Relaxed point defects in Hf2GaN (P63/mmc)

Each is one defect in a periodic cell, named by the atoms that it adds and removes. Nearby atoms may have rearranged, and its site needn't be the most stable one. Unless it was free, the lattice is the bulk crystal's, which may come from another functional.

Mo in place of one Hf atom (Ga18Hf35MoN18), relaxed in r2SCAN:
72
Lattice="-9.6138 0 0 4.8069 -8.3258 0 0 0 13.8295" pbc="T T T"
N -3.195 -5.545 0.003
N 3.195 -5.545 0.003
N 0 -0.011 0.003
Hf -3.203 -7.402 1.267
Hf 0 -7.398 1.264
Hf 3.203 -7.402 1.267
Hf -4.807 -4.623 1.267
Hf -1.604 -4.626 1.262
Hf 1.604 -4.626 1.262
Hf -6.411 -1.851 1.264
Hf -3.203 -1.851 1.264
Hf 0 -1.848 1.262
Ga 0 -3.7 3.446
Ga -4.807 -6.476 3.459
Ga -1.617 -6.475 3.465
Ga 1.617 -6.475 3.465
Ga -6.403 -3.714 3.465
Ga -3.211 -3.714 3.465
Ga -8.02 -0.913 3.465
Ga -4.807 -0.925 3.46
Ga -1.594 -0.913 3.465
Hf -1.593 -4.62 5.65
Hf 1.593 -4.62 5.65
Hf 0 -1.861 5.65
Hf -3.221 -7.391 5.673
Hf 0 -7.399 5.656
Hf 3.221 -7.391 5.673
Hf -4.807 -4.644 5.673
Hf -6.411 -1.851 5.656
Hf -3.203 -1.851 5.656
N -1.617 -8.317 6.925
N 1.617 -8.317 6.925
N 0 -5.563 6.93
N -3.177 -5.534 6.893
N 3.177 -5.534 6.893
N -8 -2.769 6.93
N -4.807 -2.792 6.925
N -1.613 -2.769 6.93
N 0 -0.032 6.893
Mo -4.807 -6.476 8.143
Hf -1.628 -6.471 8.192
Hf 1.628 -6.471 8.192
Hf -6.4 -3.724 8.192
Hf -3.213 -3.724 8.192
Hf 0 -3.7 8.168
Hf -8.028 -0.905 8.192
Hf -4.807 -0.925 8.165
Hf -1.586 -0.905 8.192
Ga -3.312 -7.339 10.345
Ga 3.312 -7.339 10.345
Ga -4.807 -4.75 10.345
Ga 0 -7.431 10.366
Ga -1.572 -4.608 10.376
Ga 1.572 -4.608 10.376
Ga 0 -1.885 10.376
Ga -6.383 -1.835 10.366
Ga -3.231 -1.835 10.366
Hf -1.609 -6.477 12.546
Hf 1.609 -6.477 12.546
Hf -6.405 -3.705 12.546
Hf -3.209 -3.705 12.546
Hf -8.014 -0.919 12.546
Hf -1.6 -0.919 12.546
Hf -4.807 -6.476 12.616
Hf 0 -3.7 12.578
Hf -4.807 -0.925 12.572
N -1.604 -8.325 13.827
N 1.604 -8.325 13.827
N 0 -5.558 13.824
N -8.005 -2.772 13.824
N -4.807 -2.777 13.827
N -1.609 -2.772 13.824

Mo in place of one Ga atom (Ga17Hf36MoN18), relaxed in r2SCAN:
72
Lattice="-9.6138 0 0 4.8069 -8.3258 0 0 0 13.8295" pbc="T T T"
N 0.004 -5.545 0.021
N -4.803 -2.765 0.01
N -1.596 -2.775 0.021
N 1.603 -2.775 0.022
N -6.399 -0.002 0.011
N -3.208 -0.002 0.011
Hf -3.236 -7.379 1.225
Hf 3.243 -7.378 1.225
Hf -4.803 -4.664 1.225
Hf 0.003 -7.394 1.286
Hf -1.61 -4.63 1.27
Hf 1.617 -4.63 1.271
Hf -6.41 -1.851 1.285
Hf -3.197 -1.851 1.286
Hf 0.003 -1.836 1.271
Mo -4.802 -6.473 3.459
Ga -1.74 -6.483 3.459
Ga 1.747 -6.483 3.459
Ga -6.327 -3.816 3.459
Ga -3.28 -3.816 3.459
Ga 0.002 -3.699 3.459
Ga -4.804 -0.924 3.459
Ga -8.07 -0.796 3.459
Ga -1.537 -0.796 3.459
Hf 0.003 -7.394 5.632
Hf -1.61 -4.63 5.647
Hf 1.617 -4.63 5.647
Hf -6.41 -1.851 5.632
Hf -3.197 -1.851 5.632
Hf 0.003 -1.836 5.647
Hf -3.236 -7.378 5.692
Hf 3.243 -7.378 5.692
Hf -4.803 -4.664 5.692
N 0.003 -5.545 6.896
N -4.804 -2.765 6.907
N -1.596 -2.775 6.896
N 1.603 -2.775 6.896
N -6.399 -0.002 6.907
N -3.208 -0.002 6.906
N -3.192 -5.543 6.951
N 3.198 -5.543 6.951
N 0.003 -0.009 6.951
Hf -4.804 -6.474 8.224
Hf -1.586 -6.474 8.184
Hf 1.593 -6.474 8.183
Hf -6.412 -3.688 8.183
Hf -3.195 -3.688 8.184
Hf 0.003 -3.698 8.167
Hf -8.002 -0.934 8.183
Hf -4.803 -0.923 8.164
Hf -1.605 -0.934 8.183
Ga -3.175 -7.414 10.373
Ga 0.004 -7.414 10.373
Ga 3.181 -7.414 10.373
Ga -4.804 -4.593 10.373
Ga -1.585 -4.615 10.373
Ga 1.592 -4.615 10.373
Ga 0.004 -1.864 10.373
Ga -6.392 -1.841 10.373
Ga -3.214 -1.84 10.373
Hf -4.803 -6.474 12.523
Hf -1.586 -6.474 12.563
Hf 1.593 -6.474 12.563
Hf -6.412 -3.688 12.563
Hf -3.195 -3.688 12.563
Hf 0.004 -3.698 12.579
Hf -8.002 -0.934 12.563
Hf -4.803 -0.923 12.582
Hf -1.605 -0.934 12.563
N -3.192 -5.543 13.796
N 3.199 -5.543 13.796
N 0.003 -0.009 13.796

Mo in place of one N atom (Ga18Hf36MoN17), relaxed in r2SCAN:
72
Lattice="-9.6138 0 0 4.8069 -8.3258 0 0 0 13.8295" pbc="T T T"
Mo -3.016 -7.292 0.903
Hf -3.216 -1.857 1.147
Hf -0.03 -7.388 1.153
Hf 3.192 -7.435 1.21
Hf -4.771 -4.669 1.183
Hf -1.606 -4.658 1.153
Hf -6.429 -1.797 1.183
Hf -0.036 -1.843 1.21
Hf 1.644 -4.601 1.3
Hf -4.172 -7.958 3.211
Ga -1.794 -6.587 3.38
Ga 1.248 -6.481 3.403
Ga -5.913 -5.82 3.425
Ga -0.182 -4.003 3.403
Ga -2.995 -3.666 3.412
Ga -5.79 -3.342 3.405
Ga -7.997 -2.209 3.425
Ga -1.804 -1.041 3.411
Ga -4.672 -0.761 3.412
Hf 1.66 -4.592 5.509
Hf 3.228 -7.419 5.607
Hf -0.004 -1.821 5.607
Hf -0.002 -7.396 5.674
Hf -4.77 -4.626 5.654
Hf -1.599 -4.63 5.674
Hf -3.223 -1.861 5.671
Hf -6.391 -1.819 5.654
Hf -3.163 -7.377 5.782
N 1.602 -8.322 6.914
N -6.397 -5.543 6.896
N 0.035 -5.53 6.894
N -7.998 -2.769 6.896
N -1.599 -2.778 6.914
N -3.19 -5.521 6.957
N -4.803 -2.774 6.952
N -6.377 -0.003 6.957
N -0.007 -0.004 6.959
Hf 1.622 -6.456 8.121
Hf 0.027 -3.694 8.121
Hf -4.805 -6.472 8.171
Hf -1.579 -6.462 8.206
Hf -6.411 -3.702 8.155
Hf -3.195 -3.7 8.201
Hf -8.007 -0.926 8.171
Hf -4.801 -0.917 8.202
Hf -1.6 -0.924 8.152
Ga -3.257 -7.431 10.332
Ga 0.077 -7.357 10.334
Ga 3.21 -7.4 10.322
Ga -4.853 -4.679 10.343
Ga -1.526 -4.581 10.334
Ga 1.591 -4.632 10.335
Ga -6.479 -1.864 10.343
Ga -3.137 -1.811 10.323
Ga 0.004 -1.846 10.322
Hf -4.808 -6.498 12.521
Hf -1.609 -6.479 12.462
Hf 1.652 -6.479 12.546
Hf -6.414 -3.703 12.518
Hf -3.209 -3.69 12.454
Hf 0.022 -3.656 12.546
Hf -8.031 -0.915 12.521
Hf -4.8 -0.934 12.454
Hf -1.617 -0.934 12.502
N -3.193 -5.461 13.664
N 0.032 -5.532 13.725
N -4.817 -2.781 13.748
N -1.63 -2.819 13.748
N -6.326 -0.034 13.663
N -3.257 -0.002 13.748
N -6.394 -5.521 13.776
N -7.978 -2.777 13.776
